Relaxed surfaces of Ni4SiGe (Pmn21)

Miller indices refer to the conventional cell with roughly a = 3.7 Å, b = 5.0 Å, c = 7.1 Å. A slab's termination, or an adsorbate's site, needn't be the most stable one. Unless it was free, the lattice is the bulk crystal's, which may come from another functional.

A (010) slab (6 Ge, 24 Ni and 6 Si atoms), relaxed in r2SCAN with the first 14 atoms held:
36
Lattice="3.7313 0 0 0 7.0914 0 0 0 28.6769" pbc="T T F"
Ni 1.866 1.471 11.599
Ni 0 5.647 12.034
Ni 0 3.118 12.655
Ge 0 0.811 12.927
Ge 1.866 4.356 13.292
Ni 1.866 6.664 13.564
Ni 1.866 2.101 14.185
Ni 0 5.017 14.62
Ni 0 0.428 15.266
Si 0 2.737 15.439
Si 1.866 6.282 15.824
Ni 1.866 3.974 15.997
Ni 1.866 1.471 16.643
Ni 0 5.647 17.078
Ni 0 5.733 7.251
Ge 1.866 4.436 7.565
Ge 0 0.896 7.759
Ni 0 3.201 8.02
Ni 1.866 6.695 8.533
Ni 1.866 2.039 9.148
Ni 0 5.073 9.643
Ni 0 0.469 10.175
Si 0 2.795 10.33
Si 1.866 6.266 10.718
Ni 1.866 3.973 10.982
Ni 0 3.13 17.656
Ge 0 0.832 17.999
Ge 1.866 4.309 18.41
Ni 1.866 6.626 18.58
Ni 1.866 2.062 19.164
Ni 0 5.066 19.749
Ni 0 0.375 20.265
Si 0 2.616 20.931
Ni 1.866 3.916 20.856
Si 1.866 6.249 20.873
Ni 1.866 1.383 21.491

A (010) slab (12 Ge, 48 Ni and 12 Si atoms), relaxed in r2SCAN with the first 30 atoms held:
72
Lattice="7.0914 0 0 0 7.4627 0 0 0 29.1115" pbc="T T F"
Ni 1.471 1.866 11.599
Ni 1.471 5.597 11.599
Ni 5.647 0 12.034
Ni 5.647 3.731 12.034
Ni 3.118 0 12.655
Ni 3.118 3.731 12.655
Ge 0.811 0 12.927
Ge 0.811 3.731 12.927
Ge 4.356 1.866 13.292
Ge 4.356 5.597 13.292
Ni 6.664 1.866 13.564
Ni 6.664 5.597 13.564
Ni 2.101 1.866 14.185
Ni 2.101 5.597 14.185
Ni 5.017 0 14.62
Ni 5.017 3.731 14.62
Ni 0.428 0 15.266
Ni 0.428 3.731 15.266
Si 2.737 0 15.439
Si 2.737 3.731 15.439
Si 6.282 1.866 15.824
Si 6.282 5.597 15.824
Ni 3.974 1.866 15.997
Ni 3.974 5.597 15.997
Ni 1.471 1.866 16.643
Ni 1.471 5.597 16.643
Ni 5.647 0 17.078
Ni 5.647 3.731 17.078
Ni 3.118 0 17.699
Ni 3.118 3.731 17.699
Ni 5.676 0 7.288
Ge 0.841 0 7.739
Ge 4.464 1.908 7.821
Ge 0.793 3.731 7.815
Ge 4.464 5.554 7.821
Ni 3.155 0 8.041
Ni 3.114 3.731 8.048
Ni 6.692 1.887 8.542
Ni 6.692 5.576 8.542
Ni 2.004 1.861 9.148
Ni 2.004 5.602 9.148
Ni 5.065 0 9.649
Ni 5.048 3.731 9.561
Ni 0.468 0 10.195
Ni 0.444 3.731 10.201
Si 2.787 0 10.343
Si 2.765 3.731 10.352
Si 6.265 1.865 10.735
Si 6.265 5.598 10.735
Ni 3.97 1.879 10.968
Ni 3.97 5.584 10.968
Ge 0.805 0 18.028
Ge 0.831 3.731 18.09
Ge 4.31 1.855 18.396
Ge 4.31 5.607 18.396
Ni 6.632 1.86 18.674
Ni 6.632 5.603 18.674
Ni 2.059 1.805 19.173
Ni 2.059 5.658 19.173
Ni 5.11 3.731 19.54
Ni 5.093 0 19.73
Ni 0.367 0 20.349
Ni 0.423 3.731 20.388
Ni 3.941 1.875 20.829
Ni 3.941 5.588 20.829
Si 2.654 0 20.85
Si 6.274 1.857 21.019
Si 6.274 5.605 21.019
Si 2.754 3.731 21.322
Ni 1.462 1.858 21.536
Ni 1.462 5.605 21.536
Ni 5.236 3.731 21.853

A (120) slab (10 Ge, 40 Ni and 10 Si atoms), relaxed in r2SCAN:
60
Lattice="7.0914 0 0 0 9.0073 0 0 0 23.0805" pbc="T T F"
Ge 2.691 1.505 6.833
Si 0.868 6.046 7.032
Ni 0.431 1.23 7.249
Ni 1.425 3.768 7.166
Ni 2.116 8.181 7.19
Ni 3.108 5.797 7.294
Ge 6.24 3.158 7.461
Si 4.4 7.646 7.63
Ni 6.684 7.856 7.583
Ni 4.945 0.926 7.676
Ni 3.944 3.283 7.66
Ni 5.698 5.513 7.674
Si 0.846 0.062 9.061
Ni 2.043 2.222 9.166
Ge 2.704 4.538 9.152
Ni 1.449 6.813 9.195
Ni 0.379 4.353 9.315
Ni 3.153 8.924 9.268
Ni 6.624 1.934 9.582
Ni 3.997 6.474 9.609
Si 4.327 1.856 9.697
Ni 5.644 8.616 9.743
Ni 5.002 4.106 9.834
Ge 6.298 6.315 9.813
Ni 1.416 0.845 11.179
Si 0.794 3.105 11.155
Ge 2.736 7.649 11.192
Ni 3.107 3.023 11.329
Ni 2.079 5.341 11.286
Ni 0.441 7.411 11.489
Ni 3.987 0.585 11.592
Ni 5.625 2.654 11.794
Ni 6.653 4.973 11.752
Ge 6.282 0.347 11.888
Si 4.34 4.891 11.926
Ni 4.962 7.151 11.902
Ni 1.456 3.89 13.247
Ge 2.753 1.68 13.267
Ni 2.098 8.387 13.338
Si 0.782 6.14 13.384
Ni 0.451 1.522 13.472
Ni 3.078 6.062 13.499
Ni 3.924 3.642 13.766
Ni 6.699 8.079 13.813
Ni 4.995 1.183 13.886
Ge 6.25 3.458 13.929
Ni 5.589 5.774 13.914
Si 4.392 7.934 14.02
Ni 2.152 2.483 15.407
Ni 0.398 4.713 15.421
Ni 1.399 7.07 15.405
Ni 3.138 0.14 15.497
Si 0.854 0.349 15.45
Ge 2.695 4.837 15.62
Ni 6.654 2.198 15.787
Ni 3.976 6.766 15.832
Ni 4.971 4.228 15.915
Ni 5.661 8.822 15.89
Si 4.413 1.95 16.048
Ge 6.237 6.491 16.247

A (103) slab (12 Ge, 48 Ni and 12 Si atoms), relaxed in r2SCAN with the first 24 atoms held:
72
Lattice="5.0438 0 0 0 13.2512 0 0 0 24.4966" pbc="T T F"
Ni 3.968 1.416 10.984
Ni 1.076 8.042 10.984
Ge 0.182 3.683 11.076
Ni 4.59 5.921 11.123
Ge 4.862 10.308 11.076
Ni 0.454 12.547 11.123
Ni 2.887 3.887 11.399
Si 2.33 6.125 11.445
Ni 2.157 10.513 11.399
Si 2.714 12.751 11.445
Ni 1.51 1.753 11.516
Ni 3.533 8.379 11.516
Ni 1.076 4.89 12.981
Ni 3.968 11.515 12.981
Ge 0.182 0.531 13.072
Ni 4.59 2.769 13.12
Ge 4.862 7.156 13.072
Ni 0.454 9.395 13.12
Ni 2.887 0.735 13.396
Si 2.33 2.973 13.442
Ni 2.157 7.361 13.396
Si 2.714 9.599 13.442
Ni 3.533 5.227 13.513
Ni 1.51 11.852 13.513
Ge 4.84 3.231 6.928
Ge 0.204 9.856 6.928
Ni 1.045 1.045 7.211
Ni 0.443 5.492 7.176
Ni 3.998 7.671 7.211
Ni 4.6 12.118 7.176
Ni 2.165 3.53 7.402
Si 2.694 5.813 7.394
Ni 2.879 10.156 7.402
Si 2.35 12.438 7.394
Ni 3.494 1.374 7.542
Ni 1.55 8 7.542
Ni 3.977 4.551 8.964
Ni 1.066 11.176 8.964
Ge 4.843 0.194 9.063
Ni 0.462 2.472 9.144
Ge 0.201 6.82 9.063
Ni 4.582 9.098 9.144
Ni 2.147 0.391 9.436
Si 2.732 2.641 9.409
Ni 2.896 7.017 9.436
Si 2.311 9.266 9.409
Ni 1.532 4.884 9.53
Ni 3.512 11.509 9.53
Ni 1.068 1.763 14.97
Ni 3.976 8.389 14.97
Ge 4.836 4.029 15.106
Ni 0.427 6.309 15.137
Ge 0.207 10.655 15.106
Ni 4.616 12.934 15.137
Ni 2.127 4.212 15.308
Ni 2.917 10.838 15.308
Ni 3.561 2.063 15.515
Si 2.719 6.468 15.468
Ni 1.483 8.688 15.515
Si 2.325 13.094 15.468
Ni 4.027 5.272 16.979
Ni 1.017 11.898 16.979
Ni 0.417 3.118 17.133
Ni 4.627 9.744 17.133
Ni 2.119 1.145 17.322
Ni 1.545 5.51 17.285
Ni 2.925 7.771 17.322
Ni 3.499 12.136 17.285
Ge 4.805 0.831 17.359
Si 2.726 3.38 17.373
Ge 0.239 7.456 17.359
Si 2.318 10.006 17.373

A (011) slab (6 Ge, 24 Ni and 6 Si atoms), relaxed in r2SCAN with the first 12 atoms held:
36
Lattice="3.7313 0 0 0 8.7022 0 0 0 25.4995" pbc="T T F"
Ge 0 0.623 11.1
Ni 1.866 2.404 11.377
Ni 0 6.97 11.679
Ni 1.866 4.98 11.768
Si 0 3.648 12.031
Ni 1.866 8.685 12.337
Ni 0 1.667 13.228
Ge 1.866 6.647 13.452
Ni 1.866 3.315 13.745
Ni 0 5.269 13.651
Ni 0 7.955 14.152
Si 1.866 0.982 14.399
Ge 0 6.32 6.971
Ni 1.866 8.025 7.401
Si 0 0.642 7.684
Ni 1.866 1.884 7.652
Ni 0 4.057 7.718
Ni 1.866 5.755 8.287
Ni 0 7.431 9.123
Ge 1.866 3.626 9.17
Ni 0 2.201 9.435
Ni 1.866 0.342 9.661
Ni 0 4.998 10.092
Si 1.866 6.74 10.296
Ge 0 3.536 15.185
Ni 1.866 5.35 15.446
Ni 0 1.169 15.787
Ni 1.866 8.079 16.001
Si 0 6.704 16.292
Ni 1.866 2.764 16.351
Ni 0 4.644 17.223
Ni 1.866 6.296 17.739
Ni 0 8.344 17.789
Ge 1.866 0.91 18.031
Ni 0 2.374 18.086
Si 1.866 4.023 18.27

A (021) slab (10 Ge, 40 Ni and 10 Si atoms), relaxed in r2SCAN with the first 24 atoms held:
60
Lattice="3.7313 0 0 0 15.053 0 0 0 26.8504" pbc="T T F"
Si 0 13.421 11.174
Ni 1.866 14.773 11.285
Ni 0 1.659 11.742
Ge 0 4.083 11.829
Ni 0 11.187 11.784
Ni 0 8.613 12.014
Ni 1.866 5.72 12.581
Si 1.866 10.209 12.724
Ni 1.866 12.632 12.732
Ni 1.866 3.129 12.843
Ni 0 14.537 13.175
Ge 1.866 0.864 13.36
Si 0 6.739 13.55
Ni 1.866 8.091 13.661
Ni 0 10.03 14.118
Ni 0 4.506 14.16
Ge 0 12.454 14.205
Ni 0 1.931 14.39
Ni 1.866 14.092 14.958
Si 1.866 3.527 15.1
Ni 1.866 5.95 15.108
Ni 1.866 11.501 15.219
Ni 0 7.856 15.551
Ge 1.866 9.236 15.736
Ge 0 2.456 7.08
Ni 0 0.112 7.221
Ni 1.866 3.892 7.949
Ge 1.866 14.062 8.034
Ni 1.866 1.441 8.155
Si 0 5.086 8.591
Ni 0 13.016 8.844
Ni 1.866 6.287 8.887
Ge 0 10.718 9.338
Ni 0 2.843 9.446
Ni 0 8.35 9.496
Ni 0 0.295 9.683
Si 1.866 1.805 10.348
Ni 1.866 12.313 10.252
Ni 1.866 4.242 10.385
Ni 1.866 9.85 10.498
Ni 0 6.106 10.704
Ge 1.866 7.555 10.808
Si 0 0.064 16.103
Ni 1.866 1.487 16.169
Ni 0 3.28 16.483
Ge 0 5.749 16.527
Ni 0 12.881 16.517
Ni 0 10.437 16.794
Ni 1.866 7.356 17.26
Ni 1.866 4.659 17.431
Ni 1.866 14.335 17.418
Si 1.866 11.973 17.484
Ni 0 1.237 17.977
Ni 1.866 9.73 18.18
Ge 1.866 2.396 18.539
Si 0 8.528 18.643
Ni 0 6.201 18.781
Ni 0 3.784 18.989
Si 1.866 5.274 19.632
Ni 1.866 7.579 19.648
